Relaxed structures from a DFT study of P on Al's site in GaAl7N8 (Cm)

They can include metastable forms and reference structures, such as a clean host or a free molecule. Learned potentials proposed many of the starting structures, and made any amorphous part.

A periodic cell (Al55Ga8N64P, charge -1, atomic moments summing to 0.5 μB), relaxed in r2SCAN:
128
Lattice="-10.0192 -6.2314 0.0014 10.0192 -6.2314 -0.0014 -0.0004 -6.2314 10.7936" pbc="T T T"
Ga 0.019 -12.445 0.037
Al -0.006 -9.318 0.024
N 8.091 -6.199 0.014
N -1.876 -3.104 0.003
Al 0.037 -3.105 0.006
N 5.528 -4.699 0.805
Al -2.602 -10.885 0.898
Al 2.638 -10.908 0.914
N 0.766 -10.823 0.922
Al -7.503 -7.774 0.913
N -4.377 -7.756 0.925
Al -2.488 -7.797 0.913
N 0.641 -7.793 0.899
Al 2.528 -7.788 0.896
Al 7.551 -7.771 0.921
N 5.654 -7.743 0.92
N -4.362 -4.704 0.919
Al -2.467 -4.665 0.907
Al 2.573 -4.674 0.926
N 0.653 -4.631 0.922
N 0.625 -1.574 0.931
P -0.057 -10.488 2.455
Al 0.038 -14.012 2.733
Al -4.747 -10.919 2.713
N -2.68 -10.92 2.716
N 3.185 -10.928 2.707
N -6.891 -7.778 2.684
Al -5.017 -7.764 2.705
N -1.887 -7.79 2.709
Al 0.011 -7.794 2.665
N 3.134 -7.805 2.678
Al 5.018 -7.818 2.697
N 8.142 -7.79 2.709
Al -4.951 -4.689 2.709
N -1.866 -4.672 2.699
Al 0.042 -4.683 2.7
N 3.199 -4.684 2.702
N 0.765 -9.337 3.52
Al -2.563 -12.49 3.617
Al 2.506 -12.477 3.604
Al -7.438 -9.362 3.585
Al 2.639 -9.365 3.592
N 5.634 -9.368 3.597
Al -2.606 -9.328 3.591
Al 7.541 -9.346 3.591
N 0.628 -6.251 3.585
N 5.551 -6.347 3.635
N -4.346 -6.227 3.567
Al -2.46 -6.23 3.599
Al 2.561 -6.225 3.575
N 0.662 -3.148 3.556
N 0.688 -12.598 3.685
N -4.502 -9.249 3.66
N -1.894 -12.465 5.399
Al 0.022 -12.476 5.376
N 3.103 -12.465 5.408
N -1.928 -9.35 5.367
Ga 0.018 -9.381 5.369
Ga -9.988 -9.342 5.388
N -6.926 -9.347 5.422
Al -5.029 -9.331 5.421
N 3.152 -9.35 5.406
Al 5.06 -9.349 5.405
N 8.087 -9.347 5.395
Ga -4.977 -6.237 5.401
N -1.871 -6.233 5.399
Al 0.038 -6.239 5.385
N 3.035 -6.234 5.412
Ga 4.983 -6.247 5.427
Al -2.479 -14.015 6.306
Al 2.507 -14.016 6.302
Al -7.513 -10.901 6.312
N -4.39 -10.868 6.32
Al -2.494 -10.91 6.282
N 0.64 -10.942 6.309
Al 2.538 -10.91 6.295
N 5.66 -10.875 6.325
Al 7.551 -10.91 6.303
N -4.363 -7.823 6.335
Al -2.472 -7.791 6.298
N 0.626 -7.781 6.303
Al 2.52 -7.801 6.299
N 5.647 -7.827 6.338
N 0.617 -4.714 6.332
N 0.619 -13.996 6.35
Al 0.016 -17.131 8.111
Al -4.995 -14.021 8.097
N -1.883 -14.016 8.104
Al 0.014 -14.022 8.11
N 3.129 -14.026 8.098
N -6.892 -10.898 8.105
Al -4.988 -10.899 8.098
N -1.883 -10.903 8.085
Al 0.017 -10.902 8.081
N 3.129 -10.899 8.096
Al 5.033 -10.904 8.097
N 8.137 -10.905 8.102
Al -4.988 -7.791 8.096
N -1.871 -7.777 8.099
Al 0.024 -7.782 8.096
N 3.12 -7.789 8.095
N 0.636 -12.453 8.945
N 5.642 -9.337 8.943
Al -2.486 -15.575 8.991
N 0.607 -15.577 9.016
Al 2.514 -15.576 8.998
Al -7.476 -12.459 9
N -4.396 -12.459 8.989
Al -2.491 -12.458 8.985
Al 2.53 -12.462 8.985
N 5.624 -12.471 8.982
Al 7.527 -12.457 8.998
N -4.354 -9.346 8.953
Al -2.458 -9.341 8.991
N 0.601 -9.345 8.986
Al 2.503 -9.346 8.985
N 0.643 -6.222 8.981
N -1.907 -15.581 10.787
N 3.108 -15.571 10.786
N -6.867 -12.467 10.789
Al -4.965 -12.467 10.791
N -1.936 -12.46 10.789
N 3.1 -12.475 10.777
Al 4.994 -12.472 10.767
Ga 0.025 -12.436 10.783
Ga -4.963 -9.335 10.789
N 3.034 -9.326 10.78
Ga 4.978 -9.324 10.769

A periodic cell (Al55Ga8N64P, charge +1, atomic moments summing to 0.7 μB), relaxed in r2SCAN:
128
Lattice="-10.0192 -6.2314 0.0014 10.0192 -6.2314 -0.0014 -0.0004 -6.2314 10.7936" pbc="T T T"
N 3.033 -9.35 0.01
Ga 10 -6.251 0.017
N -6.936 -6.214 0.014
N 3.111 -6.225 0.002
N 8.063 -6.215 0.002
N -1.902 -3.103 0
Al 0.005 -3.108 -0.001
Al -2.51 -10.87 0.851
Al 2.525 -10.9 0.936
Al -7.505 -7.786 0.915
Al -2.519 -7.762 0.891
N 0.611 -7.791 0.909
Al 2.508 -7.773 0.903
Al 7.513 -7.787 0.903
N -4.403 -7.743 0.916
N 5.62 -7.748 0.921
N -4.407 -4.696 0.926
Al -2.511 -4.655 0.903
Al 2.509 -4.671 0.904
N 5.638 -4.692 0.923
N 0.614 -4.631 0.924
N 0.618 -1.583 0.934
N 0.545 -10.799 1.028
P -0.039 -10.8 2.647
Al -5.007 -10.899 2.697
N 3.105 -10.931 2.717
N -1.775 -10.822 2.656
N -6.879 -7.81 2.695
Al -4.996 -7.787 2.697
N -1.908 -7.765 2.686
N 3.106 -7.793 2.703
Al 5.021 -7.776 2.7
N 8.134 -7.785 2.69
Al -0.026 -7.741 2.657
Al -5.004 -4.675 2.708
N -1.902 -4.661 2.694
Al -0.003 -4.686 2.699
N 3.121 -4.687 2.696
Al 0.019 -1.611 2.719
N 0.559 -9.394 3.449
N 5.682 -6.209 3.543
Al -2.44 -12.47 3.602
Al 2.53 -12.511 3.624
Al -7.494 -9.356 3.599
Al 2.545 -9.366 3.582
N -4.394 -9.35 3.593
Al -2.515 -9.285 3.601
N 5.6 -9.339 3.593
Al 7.509 -9.339 3.591
N -4.385 -6.23 3.564
Al -2.496 -6.208 3.599
N 0.593 -6.249 3.596
Al 2.498 -6.232 3.593
N 0.633 -3.169 3.567
N 0.691 -12.689 3.726
Ga -5.002 -12.452 5.385
N -1.888 -12.451 5.396
Al 0.024 -12.502 5.433
N 3.083 -12.467 5.421
Ga 5.021 -12.46 5.408
Ga -0.012 -9.37 5.41
N -6.906 -9.349 5.4
Al -5.002 -9.342 5.399
N -1.948 -9.341 5.384
N 3.09 -9.346 5.383
Al 5.012 -9.341 5.393
N 8.065 -9.339 5.39
N -1.905 -6.224 5.397
Al -0.001 -6.231 5.396
N 3.061 -6.23 5.388
Ga 0.003 -3.122 5.402
Al -2.501 -14.011 6.298
Al 2.513 -14.028 6.312
Al -7.509 -10.902 6.305
N -4.391 -10.867 6.317
Al -2.501 -10.903 6.302
N 0.621 -10.942 6.311
Al 2.518 -10.907 6.303
N 5.627 -10.86 6.318
Al 7.519 -10.896 6.301
N -4.383 -7.823 6.323
Al -2.496 -7.776 6.308
N 0.613 -7.77 6.298
Al 2.512 -7.788 6.298
N 5.622 -7.813 6.31
N 0.616 -4.718 6.329
N 0.622 -14.02 6.364
Al -0.003 -17.133 8.103
Al -5.011 -14.012 8.092
N -1.902 -14.002 8.094
Al -0.002 -14.02 8.114
N 3.118 -14.024 8.108
Al 5.016 -14.017 8.1
N -6.91 -10.897 8.101
Al -5.009 -10.895 8.096
N -1.895 -10.898 8.092
Al 0.005 -10.901 8.096
N 3.113 -10.894 8.096
Al 5.011 -10.897 8.095
N 8.119 -10.897 8.097
N -1.89 -7.777 8.099
Al 0.008 -7.781 8.098
N 3.106 -7.785 8.095
Al -2.499 -15.561 8.975
N 0.592 -15.583 9.012
Al 2.498 -15.575 8.992
Al -7.499 -12.455 8.996
N -4.428 -12.454 8.994
N 0.627 -12.456 8.952
Al 2.526 -12.457 8.991
N 5.606 -12.454 8.994
Al 7.507 -12.454 8.981
Al -2.522 -12.449 8.983
N -4.386 -9.342 8.961
Al -2.489 -9.339 8.992
N 0.59 -9.34 8.992
Al 2.494 -9.343 8.986
N 5.628 -9.338 8.952
N 0.62 -6.216 8.987
Ga -5.019 -15.564 10.786
Ga 5.001 -15.571 10.792
N -1.912 -15.548 10.782
Al -0.023 -15.512 10.776
Al 5.015 -12.454 10.792
Al -5.016 -12.448 10.793
N -1.962 -12.441 10.783
Ga -0.009 -12.431 10.776
N 3.051 -9.341 10.788

A periodic cell (Al27Ga4N32P), relaxed in r2SCAN:
64
Lattice="-5.0094 -6.2314 -5.3961 5.0094 -6.2314 5.3961 -5.0098 -6.2314 5.3975" pbc="T T T"
Al -5.008 -7.796 -2.679
N -4.412 -9.392 -1.854
Al -2.523 -9.344 -1.84
Al -2.589 -6.25 -1.809
Al -2.473 -3.163 -1.812
N -4.416 -6.351 -1.747
N -6.99 -9.362 0.009
Ga -5.031 -9.343 -0.021
N -1.966 -9.334 -0.044
Al -0.056 -9.272 0.045
Al -4.993 -6.243 -0.024
N -1.951 -6.228 -0.013
N -1.924 -3.121 -0.007
Al -0.017 -3.126 0.005
Al -2.562 -10.889 0.829
N -4.423 -10.955 0.902
Al -7.495 -10.925 0.936
N -4.43 -7.774 0.948
Al -2.545 -7.778 0.887
N 0.651 -7.733 0.86
Al -2.517 -4.681 0.902
N 0.6 -4.638 0.911
N 0.6 -1.613 0.92
N 0.603 -10.91 0.993
P -0.276 -10.18 2.275
Al -0.063 -7.808 2.597
N -6.899 -14.022 2.683
Al -5.002 -14.018 2.695
N -1.912 -14.045 2.685
N -6.899 -10.937 2.707
Al -5.017 -10.921 2.684
N -1.813 -10.861 2.661
Al -5.032 -7.783 2.713
N -1.967 -7.749 2.702
N -1.923 -4.668 2.699
Al -0.023 -4.698 2.688
N -4.319 -12.445 3.51
N 0.618 -9.437 3.543
N -4.444 -15.577 3.629
Al -2.536 -15.582 3.599
Al -2.399 -12.476 3.59
N -4.44 -9.36 3.592
Al -2.565 -9.289 3.599
N 0.561 -6.279 3.567
Al 2.465 -6.251 3.577
N -4.425 -6.223 3.602
Al -2.527 -6.203 3.606
Ga -5.009 -12.426 5.334
N -1.89 -12.45 5.397
N -1.972 -9.353 5.375
Ga -0.029 -9.407 5.408
Al -0.02 -6.26 5.368
Ga 4.97 -6.272 5.432
N -1.927 -6.234 5.4
N 3.024 -6.234 5.396
Al -2.491 -14.001 6.285
N 0.602 -10.956 6.346
Al -2.519 -10.917 6.293
Al -2.516 -7.79 6.303
N 0.591 -7.792 6.285
Al 2.482 -7.808 6.298
N -1.924 -14.041 8.102
N -1.923 -10.923 8.089
Al -0.025 -10.904 8.121

A periodic cell (Al27Ga4N32P, charge -2), relaxed in r2SCAN:
64
Lattice="-5.0094 -6.2314 -5.3961 5.0094 -6.2314 5.3961 -5.0098 -6.2314 5.3975" pbc="T T T"
Ga -5.037 -6.266 -5.347
Al -5.047 -7.698 -2.756
N -4.403 -9.299 -1.888
Al -2.507 -9.343 -1.817
Al -2.334 -6.219 -1.796
Al -2.399 -3.094 -1.795
N -4.19 -6.331 -1.745
Ga -5.046 -9.316 -0.064
N -1.901 -9.378 0.002
N -6.99 -9.345 -0.009
Ga 0.002 -6.255 0.04
Al -4.955 -6.215 -0.019
N -1.93 -6.248 0.049
Al 0.006 -3.116 0.018
Al 0.019 -9.384 0.065
N -1.868 -3.13 0.053
N -4.521 -10.928 0.767
Al -2.636 -10.925 0.843
N -4.381 -7.761 0.909
Al -2.492 -7.818 0.916
N 0.622 -7.839 0.941
Al -2.501 -4.675 0.909
N 0.639 -4.651 0.912
N 0.654 -1.622 0.909
Al -7.413 -10.916 0.963
N 0.696 -10.925 0.971
P -0.131 -11.463 2.562
N -6.879 -14.052 2.69
Al -5.007 -14.068 2.724
N -1.957 -14.076 2.705
N -6.766 -10.895 2.722
Al -4.741 -10.896 2.687
N -2.712 -10.878 2.653
N -1.89 -7.809 2.709
Al 0.033 -7.797 2.73
Al -5.011 -7.748 2.694
N -1.904 -4.683 2.704
Al -0.003 -4.637 2.686
Al -2.555 -12.475 3.54
N -4.435 -15.631 3.639
Al -2.539 -15.61 3.599
N -4.466 -12.564 3.628
Al -2.582 -9.338 3.591
Al 2.464 -6.25 3.559
N -4.383 -6.215 3.567
Al -2.494 -6.243 3.601
N 0.571 -6.176 3.558
N -4.499 -9.234 3.65
N 0.843 -9.045 3.711
N -1.87 -12.467 5.34
Ga 0.031 -9.347 5.328
N -1.936 -9.362 5.367
N -1.917 -6.259 5.395
Al -0.022 -6.26 5.355
N 3.017 -6.246 5.359
Al -2.497 -14.013 6.283
Al -2.48 -10.916 6.266
N 0.615 -10.93 6.326
Al -2.482 -7.814 6.299
Al 2.472 -7.808 6.292
N 0.591 -7.743 6.357
N -1.861 -13.973 8.041
N -1.911 -10.911 8.078
Al -0.013 -10.919 8.103

A periodic cell (Al55Ga8N64P, charge -2), relaxed in r2SCAN:
128
Lattice="-10.0192 -6.2314 0.0014 10.0192 -6.2314 -0.0014 -0.0004 -6.2314 10.7936" pbc="T T T"
N -1.894 -9.373 0.006
N 3.067 -9.358 -0.001
N -6.878 -6.229 0.008
Al -4.978 -6.235 0.001
Ga 0.019 -6.238 0.004
Ga -0.042 -12.481 0.08
Al 0.012 -9.373 0.069
N 5.5 -4.711 0.782
Al -2.63 -10.916 0.86
Al 2.565 -10.91 0.945
Al -7.5 -7.784 0.902
N -4.37 -7.761 0.916
Al -2.475 -7.811 0.917
N 0.613 -7.823 0.933
Al 2.504 -7.8 0.914
N 5.625 -7.761 0.906
Al 7.514 -7.796 0.901
N -4.37 -4.707 0.92
Al -2.477 -4.675 0.902
Al 2.566 -4.679 0.923
N 0.645 -4.648 0.913
N 0.646 -1.633 0.887
N 0.695 -10.908 0.968
Al -0.023 -13.939 2.642
P -0.161 -11.433 2.554
Al -4.753 -10.892 2.697
N -2.708 -10.865 2.666
N 3.173 -10.89 2.721
N -6.871 -7.767 2.676
Al -4.995 -7.764 2.7
N -1.877 -7.789 2.704
Al 0.043 -7.764 2.742
N 3.151 -7.775 2.667
Al 5.013 -7.806 2.696
N 8.084 -7.831 2.696
Al -4.967 -4.666 2.709
N -1.878 -4.669 2.691
N 3.191 -4.665 2.699
Al 0.031 -4.628 2.692
Al -2.554 -12.464 3.549
N 0.641 -3.068 3.529
N 0.782 -12.551 3.649
Al 2.616 -12.454 3.609
N 5.622 -9.36 3.605
Al 7.515 -9.36 3.592
Al -7.455 -9.342 3.572
Al -2.567 -9.323 3.597
Al 2.556 -9.307 3.623
N 5.562 -6.321 3.617
N -4.351 -6.214 3.563
Al -2.453 -6.231 3.592
Al 2.534 -6.217 3.572
N 0.612 -6.146 3.59
N -4.491 -9.236 3.666
N 0.807 -9.029 3.734
N -1.871 -12.456 5.353
N 3.118 -12.465 5.422
Al 0.041 -12.434 5.381
Ga -9.993 -9.33 5.365
N -6.932 -9.345 5.414
Al -5.029 -9.332 5.415
N -1.949 -9.349 5.386
Ga 0.017 -9.335 5.356
N 3.174 -9.347 5.436
Al 5.053 -9.343 5.409
N 8.084 -9.347 5.39
Ga -4.957 -6.233 5.41
N -1.881 -6.233 5.398
Al 0.04 -6.231 5.392
N 3.027 -6.232 5.408
Ga 4.974 -6.245 5.408
Al -2.472 -14.005 6.283
N 0.622 -13.974 6.325
Al 2.513 -14.019 6.303
Al -7.526 -10.901 6.307
N -4.397 -10.874 6.317
Al -2.496 -10.91 6.268
N 0.641 -10.928 6.316
Al 2.536 -10.894 6.295
N 5.666 -10.871 6.329
Al 7.554 -10.907 6.301
N -4.372 -7.826 6.339
Al -2.476 -7.797 6.299
Al 2.485 -7.802 6.295
N 5.657 -7.815 6.331
N 0.605 -4.687 6.335
N 0.604 -7.733 6.375
Al -5 -14.02 8.089
N -1.88 -14.02 8.09
Al 0.016 -14.029 8.105
N 3.11 -14.037 8.101
Al -10.011 -10.916 8.123
N -6.907 -10.907 8.103
Al -5.004 -10.91 8.093
N -1.894 -10.916 8.077
Al 0.009 -10.908 8.076
N 3.122 -10.903 8.1
Al 5.023 -10.902 8.094
N 8.128 -10.913 8.1
Al -5.006 -7.801 8.094
N -1.897 -7.792 8.101
Al 0.003 -7.775 8.122
N 3.118 -7.787 8.099
N 0.624 -12.463 8.948
N 5.65 -9.336 8.936
Al -2.474 -15.58 8.992
N 0.594 -15.588 9.033
Al 2.497 -15.589 9.002
Al -7.505 -12.465 9.012
N -4.401 -12.464 8.991
Al -2.496 -12.467 8.982
Al 2.516 -12.466 8.986
N 5.593 -12.477 8.967
Al 7.496 -12.472 8.975
N -4.378 -9.357 8.953
Al -2.478 -9.356 8.984
N 0.592 -9.358 8.98
Al 2.493 -9.344 8.979
N 0.62 -6.229 8.999
N -1.943 -12.473 10.785
N 3.076 -12.49 10.776
Al 4.97 -12.489 10.757
N 8.026 -12.468 10.766
Ga -5.002 -9.353 10.79
N -1.887 -9.355 10.783
Al 0.03 -9.368 10.782
N 3.039 -9.335 10.77
Ga 4.976 -9.325 10.757

A periodic cell (Al27Ga4N32P, charge -2), relaxed in r2SCAN:
64
Lattice="-5.0094 -6.2314 -5.3961 5.0094 -6.2314 5.3961 -5.0098 -6.2314 5.3975" pbc="T T T"
Al -4.999 -7.808 -2.697
N -4.409 -9.39 -1.867
Al -2.522 -9.33 -1.847
Al -2.543 -6.243 -1.803
Al -2.357 -3.048 -1.767
N -4.307 -6.527 -1.68
N -6.939 -12.437 0.002
N -6.999 -9.34 -0.01
Ga -5.04 -9.315 -0.039
N -1.957 -9.324 -0.044
Al -4.978 -6.229 -0.047
N -1.92 -6.209 0.003
Al -0.05 -9.299 0.068
N -1.806 -3.123 0.053
Al -2.599 -10.893 0.793
Al -7.541 -10.895 0.945
N -4.466 -10.921 0.873
N 0.558 -10.875 0.914
N -4.399 -7.762 0.934
Al -2.527 -7.762 0.877
N 0.646 -7.755 0.888
Al -2.497 -4.655 0.889
N 0.655 -4.622 0.908
N 0.635 -1.585 0.909
P -0.287 -10.39 2.515
N -2.068 -10.903 2.566
N -6.886 -14.021 2.674
Al -5.013 -13.996 2.731
N -1.909 -14.028 2.669
N -6.904 -10.893 2.716
Al -5.005 -10.899 2.676
Al -0.026 -7.873 2.667
Al -4.97 -7.744 2.692
N -1.961 -7.724 2.687
Al -0.028 -4.658 2.663
N -1.928 -4.639 2.687
Al -2.466 -12.462 3.55
Al -2.533 -9.306 3.537
Al 2.414 -6.285 3.547
N 0.519 -6.163 3.543
N -4.443 -15.562 3.628
Al -2.542 -15.56 3.582
N -4.373 -12.434 3.557
N -4.428 -9.329 3.586
N -4.39 -6.191 3.581
Al -2.501 -6.185 3.597
N 0.998 -8.738 3.893
N -1.937 -9.333 5.338
N 3.013 -6.234 5.35
Ga -4.992 -12.422 5.384
N -1.885 -12.438 5.352
Al -4.957 -9.34 5.406
Ga 0.043 -9.32 5.362
Al -0.018 -6.24 5.353
Ga 4.967 -6.245 5.406
Al -2.483 -13.986 6.28
Al -2.471 -10.896 6.271
N 0.616 -10.925 6.316
Al -2.484 -7.773 6.288
Al 2.459 -7.805 6.255
N 0.582 -7.704 6.389
N -1.811 -13.972 8.03
N -1.911 -10.91 8.078
Al -0.016 -10.885 8.101

A periodic cell (Al27Ga4N32P, charge -2), relaxed in r2SCAN:
64
Lattice="-5.0094 -6.2314 -5.3961 5.0094 -6.2314 5.3961 -5.0098 -6.2314 5.3975" pbc="T T T"
Al -5.027 -7.853 -2.631
N -4.421 -9.482 -1.882
Al -2.602 -6.161 -1.866
Al -2.552 -9.289 -1.824
Al -2.378 -3.146 -1.821
N -4.235 -6.868 -1.378
N -1.961 -12.427 0.002
Ga -0.011 -12.412 0.037
N -6.964 -9.3 -0.019
Ga -5.013 -9.296 -0.037
N -1.934 -9.307 -0.025
N -1.951 -6.183 0.004
Ga -0.038 -6.213 -0.035
N -1.933 -3.095 0.033
Al -5.023 -6.326 0.104
Al -0.03 -3.086 0.068
N -4.464 -10.94 0.787
N 0.695 -10.752 0.787
Al -2.584 -10.86 0.872
N 0.596 -7.8 0.901
Al -2.561 -7.749 0.874
Al -2.529 -4.666 0.902
N 0.603 -4.638 0.919
Al -7.403 -10.879 0.955
N 0.591 -1.545 0.971
N -4.426 -7.824 1.101
P 0.454 -11.038 2.575
N -6.903 -14.004 2.656
Al -5.035 -14.007 2.663
N -1.915 -14.015 2.692
N -6.652 -10.857 2.699
Al -4.704 -10.878 2.699
N -2.566 -10.835 2.684
N -1.908 -7.776 2.694
Al -0.02 -7.838 2.659
N -1.932 -4.669 2.7
Al -0.034 -4.746 2.68
Al -5.06 -7.769 2.801
N 0.693 -9.402 3.474
N -4.434 -15.562 3.555
Al -2.532 -15.562 3.59
N -4.398 -12.547 3.585
Al -2.494 -12.429 3.582
Al -2.601 -9.29 3.602
N 0.57 -6.297 3.566
N -4.413 -6.189 3.587
Al -2.521 -6.222 3.593
Al 2.468 -6.208 3.595
N -4.481 -9.236 3.727
Al -5.044 -15.507 5.339
Ga -0.01 -9.388 5.332
N -1.915 -12.444 5.412
N -1.958 -9.331 5.38
N -1.929 -6.231 5.384
Al -0.031 -6.243 5.358
Al -2.524 -14 6.299
Al -2.517 -10.89 6.293
N 0.586 -10.948 6.318
Al -2.52 -7.769 6.303
N 0.599 -7.773 6.265
Al 2.487 -7.762 6.302
N -1.935 -13.98 8.108
N -1.92 -10.887 8.095
Al -0.027 -10.886 8.098

A periodic cell (Al55Ga8N64P, charge -1, atomic moments summing to 0.6 μB), relaxed in r2SCAN:
128
Lattice="-10.0192 -6.2314 0.0014 10.0192 -6.2314 -0.0014 -0.0004 -6.2314 10.7936" pbc="T T T"
N -1.876 -9.377 0.018
Al 0.026 -9.368 0.046
Ga 0.028 -6.241 0.006
N -1.877 -3.117 0
Ga -0.012 -0.026 0.014
N 5.522 -4.71 0.801
Al -2.609 -10.912 0.89
Al 2.619 -10.914 0.925
Al -7.491 -7.784 0.9
N -4.364 -7.764 0.922
Al -2.47 -7.811 0.922
N 0.623 -7.835 0.932
Al 2.513 -7.8 0.912
N 5.64 -7.755 0.921
Al 7.532 -7.787 0.91
N -4.361 -4.708 0.919
Al -2.466 -4.675 0.906
Al 2.573 -4.681 0.926
N 0.653 -4.65 0.92
N 0.641 -1.61 0.902
N 0.736 -10.922 0.967
P -0.072 -11.316 2.514
Al -4.749 -10.893 2.709
N -2.689 -10.864 2.705
N 3.189 -10.895 2.711
N -6.882 -7.768 2.679
Al -4.998 -7.759 2.7
N -1.876 -7.791 2.712
Al 0.036 -7.801 2.73
N 3.129 -7.794 2.683
Al 5.004 -7.812 2.702
N 8.131 -7.792 2.706
Al -4.948 -4.664 2.708
N -1.865 -4.664 2.699
Al 0.044 -4.66 2.699
N 3.197 -4.673 2.702
Al 0.012 -1.547 2.667
N 0.665 -3.094 3.545
Al -2.573 -12.463 3.582
N 0.748 -12.478 3.58
Al 2.622 -12.45 3.596
Al -7.428 -9.353 3.582
N 5.639 -9.354 3.602
Al -2.594 -9.307 3.615
Al 2.546 -9.338 3.608
Al 7.534 -9.345 3.593
N 0.725 -9.235 3.629
N 5.554 -6.327 3.622
N -4.348 -6.213 3.564
Al -2.451 -6.227 3.597
N 0.626 -6.202 3.595
Al 2.553 -6.218 3.579
N -4.505 -9.231 3.671
N -1.869 -12.453 5.364
N 3.105 -12.462 5.409
Al 0.035 -12.436 5.382
Ga -9.989 -9.339 5.379
N -6.925 -9.345 5.422
Al -5.025 -9.329 5.427
N -1.946 -9.342 5.393
Ga 0.013 -9.344 5.359
N 3.157 -9.346 5.414
Al 5.052 -9.342 5.403
N 8.093 -9.343 5.393
Ga -4.96 -6.231 5.408
N -1.876 -6.229 5.402
Al 0.04 -6.233 5.394
N 3.037 -6.232 5.413
Ga 4.982 -6.244 5.42
Al -2.47 -14.008 6.293
N 0.629 -13.97 6.311
Al 2.522 -14.017 6.304
Al -7.512 -10.902 6.312
N -4.388 -10.872 6.32
Al -2.491 -10.904 6.281
N 0.643 -10.931 6.312
Al 2.539 -10.895 6.298
N 5.661 -10.868 6.327
Al 7.552 -10.904 6.304
N -4.37 -7.818 6.343
Al -2.476 -7.788 6.307
N 0.62 -7.753 6.341
Al 2.507 -7.8 6.301
N 5.659 -7.819 6.332
N 0.618 -4.696 6.331
Al -4.986 -14.024 8.094
N -1.87 -14.023 8.096
Al 0.025 -14.026 8.101
N 3.12 -14.032 8.1
Al -10.003 -10.913 8.111
N -6.89 -10.905 8.105
Al -4.987 -10.907 8.098
N -1.883 -10.914 8.085
Al 0.018 -10.91 8.082
N 3.13 -10.904 8.098
Al 5.033 -10.901 8.099
N 8.138 -10.912 8.103
Al -4.996 -7.795 8.1
N -1.882 -7.785 8.105
Al 0.016 -7.786 8.103
N 3.13 -7.793 8.097
N 5.659 -9.339 8.945
Al -2.465 -15.582 9.001
N 0.609 -15.592 9.024
Al 2.516 -15.586 8.998
Al -7.477 -12.466 9.001
N -4.389 -12.464 8.99
Al -2.484 -12.468 8.987
N 0.635 -12.465 8.951
Al 2.527 -12.466 8.989
N 5.607 -12.474 8.979
Al 7.508 -12.466 8.986
N -4.363 -9.352 8.955
Al -2.465 -9.351 8.99
N 0.602 -9.355 8.983
Al 2.504 -9.348 8.982
N 0.644 -6.232 8.973
N 3.086 -15.584 10.79
N -6.864 -12.468 10.793
Al -4.961 -12.471 10.792
N -1.933 -12.474 10.792
N 3.089 -12.489 10.783
Al 4.984 -12.483 10.768
N 8.061 -12.457 10.784
Al 0.037 -9.367 10.787
Ga -4.979 -9.345 10.791
N 3.044 -9.337 10.776
Ga 4.986 -9.33 10.766

A periodic cell (Al27Ga4N32P, charge -1, atomic moments summing to 0.5 μB), relaxed in r2SCAN:
64
Lattice="-5.0094 -6.2314 -5.3961 5.0094 -6.2314 5.3961 -5.0098 -6.2314 5.3975" pbc="T T T"
Al -5.009 -7.748 -2.685
N -4.288 -6.15 -1.859
Al -2.505 -9.357 -1.785
N -4.398 -9.307 -1.848
Al -2.361 -6.223 -1.8
Al -2.309 -3.163 -1.823
Ga -0.008 -12.457 0.003
N -1.955 -12.442 0.017
N -1.911 -9.372 0.031
N -6.996 -9.325 0.011
Ga -5.055 -9.321 -0.024
N -1.998 -6.226 0.048
N -1.928 -3.099 0.038
Al -0.033 -3.094 0.04
Al 0.005 -9.366 0.071
Ga -0.053 -6.264 0.097
N -4.536 -10.956 0.774
Al -7.349 -10.927 0.937
Al -2.64 -10.91 0.903
Al -2.526 -7.804 0.922
N -4.422 -7.724 0.898
Al -2.551 -4.644 0.918
N 0.582 -4.636 0.937
N 0.587 -1.564 0.946
N 0.744 -10.92 1.015
N 0.578 -7.85 1.008
N -6.923 -14.054 2.703
N -1.891 -13.995 2.744
P 0.104 -10.951 2.656
N -6.74 -10.941 2.707
Al -4.747 -10.929 2.707
N -2.756 -10.897 2.718
N -1.948 -7.82 2.709
Al -5.044 -7.732 2.693
N -1.918 -4.66 2.717
Al -0.009 -4.662 2.715
Al -5.035 -14.065 2.753
Al -0.023 -7.882 2.835
N 0.815 -9.597 3.383
Al -2.529 -15.568 3.614
Al -2.621 -12.468 3.626
Al -2.669 -9.325 3.619
N -4.405 -6.185 3.555
Al -2.508 -6.24 3.595
N 0.603 -6.22 3.562
Al 2.482 -6.219 3.6
N -4.432 -15.615 3.659
N -4.508 -12.586 3.69
N -4.567 -9.224 3.658
Ga -0.056 -9.209 5.266
Al -0.034 -6.333 5.345
N -1.916 -12.459 5.392
Al -0.004 -12.403 5.375
N -2.043 -9.367 5.397
N -1.938 -6.269 5.39
Al -2.541 -14.008 6.326
Al -2.53 -10.913 6.303
N 0.565 -10.864 6.282
Al -2.529 -7.806 6.309
Al 2.506 -7.77 6.342
N 0.65 -7.727 6.427
N -1.915 -13.988 8.1
N -1.915 -10.904 8.1
Al -0.021 -10.875 8.076
